Relaxed structures: amorphous In86Zn9W5 oxide

A learned potential made each cell by melting and quenching, and DFT then relaxed it at 0 K.

A cell of the glass, with its volume free (In34O61W2Zn4), relaxed in r2SCAN+rVV10:
101
Lattice="11.0401 0 0 0 11.0401 0 0 0 11.0401" pbc="T T T"
In 4.185 0.387 0.213
O 8.436 1.261 0.233
O 3.975 4.48 0.274
In 10.56 4.838 0.446
O 7.884 9.458 0.389
O 2.804 1.909 0.765
O 2.65 9.91 0.805
O 9.891 7.609 0.976
In 0.992 1.052 1.238
O 1.413 5.015 1.241
In 6.275 8.25 1.223
O 6.405 3.916 1.336
In 9.456 10.416 1.444
In 7.302 2.084 1.735
Zn 4.394 3.055 1.732
In 3.29 5.968 1.701
O 5.355 1.258 1.839
O 5.386 6.405 1.771
O 0.312 10.547 2.438
O 10.028 5.263 2.516
O 7.874 6.946 2.622
O 0.123 2.347 2.683
W 9.801 7.167 2.747
In 1.949 9.207 2.699
O 8.338 0.566 2.935
O 3.271 4.045 2.937
O 0.506 7.604 2.898
O 3.228 7.624 2.945
In 6.83 5.177 2.983
O 5.897 9.334 3.018
In 0.931 4.168 3.142
O 9.251 9.073 3.203
O 3.019 0.097 3.308
O 7.671 3.24 3.608
In 5.011 0.374 3.671
In 9.525 2.062 3.981
Zn 7.607 9.893 3.984
In 4.894 7.778 4.082
O 4.896 2.314 4.581
O 5.77 5.996 4.595
O 1.782 5.221 4.69
O 9.849 7.129 4.846
O 1.554 9.375 4.78
In 10.522 9.566 4.924
In 1.889 0.515 4.959
In 3.317 3.686 4.999
O 10.551 3.676 5.109
O 10.854 0.651 5.154
O 6.259 10.787 5.218
In 6.684 2.675 5.58
In 0.093 5.664 5.72
O 8.582 9.56 5.832
O 8.574 1.736 5.902
O 4.356 8.431 5.974
O 1.999 2.317 6.108
O 7.311 4.369 6.533
O 4.139 4.581 6.603
In 2.278 8.58 6.622
In 10.697 2.245 6.666
In 5.814 5.768 6.684
O 2.961 10.798 6.695
In 7.775 0.132 6.929
In 8.928 7.793 6.879
In 4.956 10.349 6.857
O 0.154 9.062 6.988
O 1.62 6.635 7.198
O 5.954 1.412 7.256
O 9.884 5.945 7.347
O 7.12 7.092 7.569
In 2.513 1.304 8.076
O 0.449 0.985 8.244
In 3.019 5.263 8.179
O 6.464 9.845 8.219
O 9.794 3.131 8.315
In 8.427 4.655 8.296
O 3.671 8.62 8.517
O 8.854 0.144 8.722
Zn 5.516 2.579 8.781
O 4.858 6.051 8.773
In 10.754 10.047 8.824
O 3.372 3.018 8.884
In 0.147 6.742 8.859
O 9.581 8.248 8.925
In 5.735 7.986 8.965
O 6.79 3.936 9.36
O 1.391 5.162 9.469
O 1.171 8.592 9.644
O 2.942 10.889 9.576
In 9.923 1.731 9.815
O 9.485 5.677 10.017
In 7.18 10.882 10.054
O 5.692 1.229 10.159
W 2.885 8.944 10.206
O 6.821 7.057 10.542
Zn 8.683 7.573 10.496
In 2.217 3.595 10.647
In 5.83 5.184 10.7
O 5.045 9.339 10.758
O 10.788 11.011 10.815
O 0.196 2.873 11.002
O 3.138 7.363 10.992

A cell of the glass, with its volume free (In34O60W2Zn3), relaxed in r2SCAN+rVV10:
99
Lattice="10.7908 0 0 0 10.7908 0 0 0 10.7908" pbc="T T T"
In 7.335 7.004 0.148
Zn 5.856 10.048 0.152
In 3.292 5.766 0.429
O 0.367 9.936 0.447
In 6.273 3.843 0.558
O 2.161 1.391 0.735
O 4.16 3.802 0.852
In 10.787 5.172 0.912
O 2.608 8 0.88
O 7.263 0.355 0.993
O 4.119 10.317 1.023
O 0.027 2.89 1.088
O 6.958 5.433 1.638
O 10.744 7.272 1.566
In 8.474 9.614 1.694
O 4.702 6.53 1.926
O 1.941 5.004 2.091
In 2.022 2.896 2.226
O 7.557 7.74 2.21
In 4.16 8.469 2.241
O 5.241 1.47 2.274
In 1.035 8.977 2.315
O 7.408 2.859 2.377
O 9.558 4.981 2.518
In 9.534 2.982 2.856
Zn 3.637 0.426 2.962
W 6.814 1.292 3.123
O 9.895 9.169 3.122
W 6.104 5.915 3.238
O 1.714 10.715 3.228
O 8.876 1.052 3.258
In 9.26 6.896 3.316
O 5.115 4.519 3.679
O 2.47 7.97 3.663
O 7.103 10.26 3.678
O 4.471 9.708 3.843
O 0.622 2.841 3.853
In 1.934 6.058 3.864
O 3.173 2.135 3.954
O 7.551 5.462 4.303
O 5.593 7.309 4.345
O 10.754 6.039 4.71
In 9.16 10.243 4.729
O 6.45 2.007 4.799
In 1.404 1.125 4.892
In 4.206 3.456 5.244
O 8.692 8.033 5.172
O 2.606 4.815 5.359
In 6.652 8.783 5.437
In 3.331 8.916 5.425
O 9.417 3.137 5.589
In 0.525 4.124 5.61
In 7.613 4.076 6.006
O 10.56 0.217 6.055
O 1.365 7.959 6.315
O 2.399 10.585 6.274
O 5.177 10.021 6.38
O 7.916 10.442 6.442
In 9.998 6.917 6.527
O 5.635 4.555 6.691
In 6.292 0.996 6.78
O 1.261 2.466 6.755
O 4.514 2.155 6.879
O 4.068 7.679 7.114
O 8.553 5.499 7.241
In 9.764 1.788 7.289
O 0.711 5.421 7.408
In 0.795 9.628 7.469
O 7.671 2.45 7.623
O 6.791 8.018 7.55
In 2.843 1.197 7.755
In 5.699 6.273 7.933
In 2.331 6.748 7.861
O 9.936 8.38 8.067
In 5.053 9.177 8.34
Zn 4.737 3.62 8.383
In 8.224 9.467 8.429
In 1.359 3.942 8.742
O 1.229 0.366 8.88
O 3.872 5.571 8.914
O 6.552 10.672 8.921
O 10.315 3.048 8.956
O 9.327 0.523 9.093
O 3.019 2.82 9.091
In 8.677 4.556 9.091
O 1.603 8.309 9.119
O 3.855 10.704 9.175
O 6.675 5.419 9.626
In 7.597 1.507 9.791
O 5.671 2.46 9.779
O 1.448 5.436 10.201
O 9.389 6.113 10.298
In 10.561 7.948 10.253
O 5.645 8.238 10.255
In 0.151 1.27 10.479
O 8.545 8.758 10.504
In 2.429 9.795 10.459
O 8.177 3.269 10.652
In 4.002 1.769 10.774

A cell of the glass, with its volume free (In34O61W2Zn4), relaxed in r2SCAN+rVV10:
101
Lattice="10.9668 0 0 0 10.9668 0 0 0 10.9668" pbc="T T T"
In 2.384 2.494 0.234
O 10.628 8.407 0.176
In 0.644 10.31 0.243
In 9.547 1.999 0.429
O 0.43 3.178 0.47
O 7.538 7.406 0.487
In 6.281 1.267 0.666
In 5.037 4.717 0.739
O 2.443 0.465 0.847
In 2.828 7.238 1.025
O 8.775 3.975 1.428
O 4.554 8.452 1.526
O 10.844 0.701 1.707
O 8.075 1.291 1.733
In 10.728 4.788 1.7
O 1.746 9.028 1.745
O 5.814 3.144 1.869
O 1.281 6.225 2.129
O 5.056 0.517 2.152
O 2.82 2.949 2.243
O 3.893 5.757 2.253
O 9.062 9.155 2.253
In 10.961 8.049 2.397
In 3.475 10.151 2.399
Zn 7.912 7.506 2.533
O 6.654 6.02 2.787
O 9.619 6.433 2.792
In 9.184 0.108 3.014
In 1.167 1.713 3.105
In 7.443 4.079 3.072
In 4.519 2.16 3.396
In 2.419 4.767 3.414
In 5.012 7.281 3.374
O 0.476 3.729 3.489
O 2.855 0.695 3.889
O 6.672 8.673 3.971
O 3.55 8.823 4.137
O 10.546 1.003 4.321
O 6.164 3.198 4.556
O 8.936 4.257 4.62
O 0.171 8.12 4.624
In 10.229 5.957 4.739
O 7.991 0.104 4.78
O 3.426 3.601 4.886
O 5.553 0.36 5.029
O 4.297 6.407 5.13
O 1.367 5.742 5.18
In 9.989 2.651 5.398
W 6.87 9.733 5.434
In 2.314 7.66 5.475
In 3.657 10.632 5.584
In 5.115 4.577 5.871
In 6.792 1.772 5.983
O 8.151 8.747 6.334
In 10.436 9.037 6.404
O 5.335 9.231 6.351
O 2.046 9.653 6.442
O 0.74 2.584 6.523
O 9.402 6.623 6.506
In 1.867 4.263 6.576
O 6.652 6.053 6.57
O 8.553 2.391 6.923
Zn 5.128 7.368 6.936
O 10.455 10.941 7.207
O 7.154 0.01 7.27
O 3.493 0.957 7.276
O 5.864 3.05 7.416
O 3.699 4.464 7.525
O 3.297 7.178 7.456
In 1.38 0.841 7.641
W 7.983 6.892 7.672
O 0.58 7.939 7.716
In 8.992 0.794 8.412
O 1.091 5.139 8.439
In 2.42 8.783 8.419
In 4.024 2.615 8.519
O 6.447 7.71 8.493
O 8.303 5.39 8.644
In 7.521 3.382 8.715
O 8.966 7.951 8.902
In 5.911 10.787 8.867
O 1.86 2.329 9.111
In 3.087 5.727 9.113
O 1.638 10.463 9.346
O 9.54 2.754 9.407
Zn 0.242 3.729 9.422
In 10.952 6.998 9.434
O 4.329 9.421 9.365
O 7.276 1.453 9.635
O 4.708 1.268 10.021
O 2.021 7.337 10.064
O 9.7 0.005 10.284
O 3.611 3.95 10.334
Zn 3.376 10.85 10.252
O 6.624 4.328 10.379
O 4.488 6.45 10.57
In 5.669 8.149 10.591
O 10.249 5.55 10.691
O 6.75 9.987 10.664
In 8.207 5.5 10.937
In 8.684 9.158 10.872

A cell of the glass, with its volume free (In34O60W2Zn3), relaxed in r2SCAN+rVV10:
99
Lattice="10.9783 0 0 0 10.9783 0 0 0 10.9783" pbc="T T T"
O 0.804 10.838 0.031
In 7.265 0.741 0.124
O 4.224 8.358 0.144
In 2.176 9.113 0.326
In 2.445 4.029 0.566
O 10.788 2.445 0.729
O 7.622 2.851 0.739
O 4.815 3.698 0.687
In 6.437 8.295 1.011
O 0.119 8.392 1.026
O 9.364 5.364 1.077
O 2.974 10.704 1.524
O 3.102 5.832 1.553
In 1.292 1.081 1.66
O 8.545 10.868 1.653
O 5.935 1.317 1.955
In 9.352 3.084 1.991
W 5.802 3.168 2.092
O 8.254 7.987 2.151
O 2.021 2.959 2.289
O 5.399 6.942 2.531
O 7.012 4.442 2.587
In 9.897 9.46 2.572
O 6.001 9.57 2.635
In 9.512 6.414 2.901
O 0.208 0.019 3.104
W 3.663 6.642 3.071
In 4.185 10.422 3.168
In 7.305 0.307 3.332
O 3.099 8.32 3.266
O 4.674 3.334 3.424
O 10.092 4.441 3.524
O 8.341 2.183 3.71
O 1.803 5.928 3.831
In 1.18 3.871 3.946
In 6.899 7.916 3.912
O 10.506 7.964 4.003
O 2.945 0.432 4.468
In 8.028 4.291 4.527
O 8.139 6.368 4.519
O 8.16 9.639 4.509
O 5.658 0.396 4.718
O 4.248 6.043 4.714
In 0.971 0.25 5.06
O 0.169 2.331 5.075
In 1.22 7.286 5.251
Zn 9.21 1.928 5.494
O 2.53 3.425 5.502
O 5.671 8.504 5.46
O 6.373 3.741 5.563
In 4.397 4.089 5.664
O 10.039 0.09 5.947
In 9.696 8.948 5.894
O 1.204 9.277 5.873
In 3.966 0.916 6.185
In 6.743 10.22 6.175
O 8.91 3.887 6.44
In 4.67 7.238 6.65
O 10.684 7.329 6.814
O 7.754 1.187 6.859
In 1.066 2.839 6.909
O 2.035 0.954 7.11
O 2.592 7.185 7.061
O 0.753 4.828 7.326
O 4.655 2.525 7.38
In 6.871 4.523 7.406
O 4.869 5.34 7.355
In 9.734 5.559 7.413
O 8.233 9.381 7.426
O 5.166 10.71 7.47
O 7.789 6.369 7.598
In 9.433 0.473 7.936
In 1.462 8.824 7.936
Zn 6.294 1.496 8.008
O 10.898 2.089 8.532
O 5.32 7.996 8.531
O 0.009 10.139 8.579
In 1.976 5.76 8.651
In 7.507 7.995 8.87
In 1.534 0.767 9.222
O 6.543 3.703 9.254
O 2.778 9.972 9.268
O 9.451 4.885 9.422
In 4.854 9.973 9.447
In 4.532 2.985 9.493
O 1.394 7.537 9.684
O 5.584 1.08 9.837
O 3.565 4.972 9.753
O 8.874 0.445 9.888
Zn 10.633 3.376 9.992
In 4.684 6.633 10.038
O 9.261 7.951 9.96
O 2.627 2.366 10.147
O 0.934 4.912 10.415
O 6.749 9.583 10.378
In 10.027 9.797 10.489
In 7.76 4.749 10.677
O 6.661 6.564 10.659
In 10.598 6.565 10.74

A cell of the glass, with its volume free (In34O61W2Zn4), relaxed in r2SCAN+rVV10:
101
Lattice="10.9952 0 0 0 10.9952 0 0 0 10.9952" pbc="T T T"
O 8.846 7.982 0.112
O 5.072 1.92 0.424
O 5.85 7.663 0.41
In 7.311 1.314 0.478
Zn 10.18 9.738 0.543
In 1.978 8.348 0.781
O 5.346 4.679 1.124
In 10.016 3.874 1.226
O 8.268 5.336 1.203
O 6.796 10.496 1.337
O 0.052 8.308 1.738
In 1.233 0.818 1.813
O 8.374 2.549 1.881
In 3.989 3.103 1.912
In 4.729 6.673 1.863
O 10.907 5.5 2.079
In 9.441 7.013 2.106
O 2.127 9.954 2.193
O 10.335 10.792 2.282
O 0.117 2.579 2.476
In 7.001 4.229 2.512
O 2.799 7.315 2.53
O 2.823 1.688 2.807
O 5.726 2.703 3.053
In 6.777 9.671 3.187
O 2.752 4.401 3.293
O 8.057 7.985 3.326
In 9.516 1.355 3.39
O 5.273 8.191 3.354
O 5.63 5.61 3.484
In 1.324 6.065 3.497
In 3.533 9.314 3.537
In 0.279 9.346 3.584
O 7.746 0.364 4.125
In 1.522 2.749 4.127
O 8.106 4.954 4.226
O 10.829 7.348 4.227
O 5.042 10.631 4.251
O 0.48 0.959 4.542
In 5.819 1.57 4.68
In 6.858 6.924 4.717
In 4.131 4.967 4.838
O 10.796 4.597 4.947
O 2.028 9.11 4.947
O 8.952 2.585 5.043
O 10.143 9.789 5.422
O 2.392 6.053 5.477
W 9.097 4.245 5.635
O 4.944 3.274 5.78
O 6.892 8.931 5.943
O 2.155 3.181 6.046
In 8.267 10.578 6.024
O 5.392 6.2 6.108
O 8.475 6.47 6.223
In 10.166 7.792 6.157
In 1.138 10.879 6.195
O 3.246 0.34 6.311
In 4.944 9.991 6.355
O 6.153 0.687 6.544
In 1.107 4.81 6.799
In 2.395 7.734 6.752
O 7.778 3.844 7.077
In 3.576 2.158 7.202
O 10.22 4.007 7.257
In 5.905 4.69 7.352
O 0.454 6.722 7.443
Zn 7.626 7.782 7.496
O 1.281 9.271 7.531
O 8.671 0.842 7.578
O 4.126 8.578 7.559
O 9.343 8.793 7.988
O 0.437 0.694 8.13
In 6.881 1.55 8.289
O 5.18 2.929 8.351
O 3.079 6.23 8.462
O 1.873 3.973 8.646
Zn 9.777 10.755 8.73
In 9.05 3.91 8.949
O 6.657 8.132 9.048
O 3.041 1.211 9.08
O 8.861 5.931 9.21
In 1.875 10.301 9.219
O 5.787 5.514 9.317
In 10.349 7.423 9.327
In 1.079 2.178 9.494
In 4.617 7.778 9.482
O 6.227 0.133 9.689
O 7.449 2.871 9.935
W 2.336 5.368 9.917
O 0.598 8.866 10.223
Zn 4.39 0.384 10.336
O 10.444 3.205 10.316
In 5.331 3.683 10.284
O 0.705 5.918 10.313
O 3.501 9.501 10.395
In 7.348 6.419 10.547
O 8.919 10.844 10.498
In 7.27 9.431 10.583
O 1.042 0.584 10.822
O 3.258 6.724 10.946
O 3.008 4.003 10.958

A cell of the glass, with its volume free (In34O60W2Zn3), relaxed in r2SCAN+rVV10:
99
Lattice="10.9409 0 0 0 10.9409 0 0 0 10.9409" pbc="T T T"
O 2.326 2.662 0.2
O 7.164 10.755 0.232
In 8.435 3.749 0.32
O 9.515 9.182 0.433
O 4.617 0.525 0.639
O 10.079 6.351 0.571
O 2.099 10.325 0.598
O 9.748 1.764 0.73
O 1.663 5.191 0.657
Zn 5.576 7.078 0.675
O 1.365 7.889 0.747
O 4.51 8.721 0.759
O 6.776 2.758 1.055
In 0.494 3.266 1.135
In 8.893 0.008 1.44
In 2.754 1.09 1.542
O 3.921 4.219 1.603
W 0.676 6.429 1.594
In 8.64 7.551 1.65
O 7.98 5.27 1.845
In 5.82 10.177 1.881
In 2.827 8.832 2.096
In 5.997 4.266 2.181
O 5.327 6.31 2.443
O 1.021 1.933 2.65
O 0.073 4.799 2.714
O 7.26 8.594 2.764
O 2.117 6.818 2.906
O 7.242 0.352 3.044
O 10.476 7.364 2.971
Zn 3.637 5.59 3.234
O 9.946 10.36 3.191
O 3.704 1.39 3.369
O 4.62 9.293 3.411
O 8.787 2.794 3.585
In 8.923 4.854 3.613
O 1.97 9.988 3.624
In 10.228 1.355 3.923
O 5.926 3.438 4.059
In 5.773 7.593 4.128
In 2.265 2.561 4.322
In 0.309 9.05 4.439
In 8.064 9.799 4.367
O 2.523 4.561 4.518
O 7.409 6.144 4.613
In 7.175 1.861 4.72
In 0.842 5.849 4.705
In 3.712 10.727 4.739
O 4.524 6.152 5.089
O 0.361 2.432 5.28
O 9.849 5.472 5.33
O 8.81 0.549 5.48
O 1.388 7.619 5.544
O 9.444 8.63 5.506
In 6.084 4.783 5.611
O 6.732 8.712 5.675
O 5.618 0.806 5.789
O 2.772 1.435 6.1
O 7.798 3.415 6.295
In 8.347 7.008 6.331
O 3.9 9.6 6.438
O 0.582 10.185 6.407
In 10.12 3.706 6.514
In 3.141 5.218 6.567
Zn 0.964 1.096 6.794
O 1.095 4.893 6.826
O 4.706 3.876 7.01
In 2.211 8.613 7.148
In 5.846 10.007 7.147
In 4.447 1.87 7.23
In 9.491 10.086 7.174
O 6.627 5.943 7.406
O 3.314 6.869 7.772
O 10.827 2.268 7.869
O 9.433 5.128 8.003
O 7.638 10.642 8.038
O 8.544 8.093 8.149
In 7.51 4.103 8.248
In 5.163 6.812 8.64
O 4.923 0.596 8.773
In 0.575 5.258 8.866
O 5.514 8.834 8.982
O 2.19 9.468 8.998
O 10.217 10.582 9.141
O 2.48 4.513 9.206
O 0.072 7.253 9.186
O 7.86 2.385 9.44
In 9.861 1.653 9.528
In 8.971 6.616 9.575
In 7.641 9.351 9.69
O 4.759 3.189 9.93
O 7.505 5.149 10.01
In 3.869 10.011 10.065
In 0.485 9.188 10.215
O 10.416 3.857 10.324
In 6.1 1.543 10.401
O 4.502 5.852 10.443
W 3.507 4.197 10.681
O 7.34 7.612 10.881
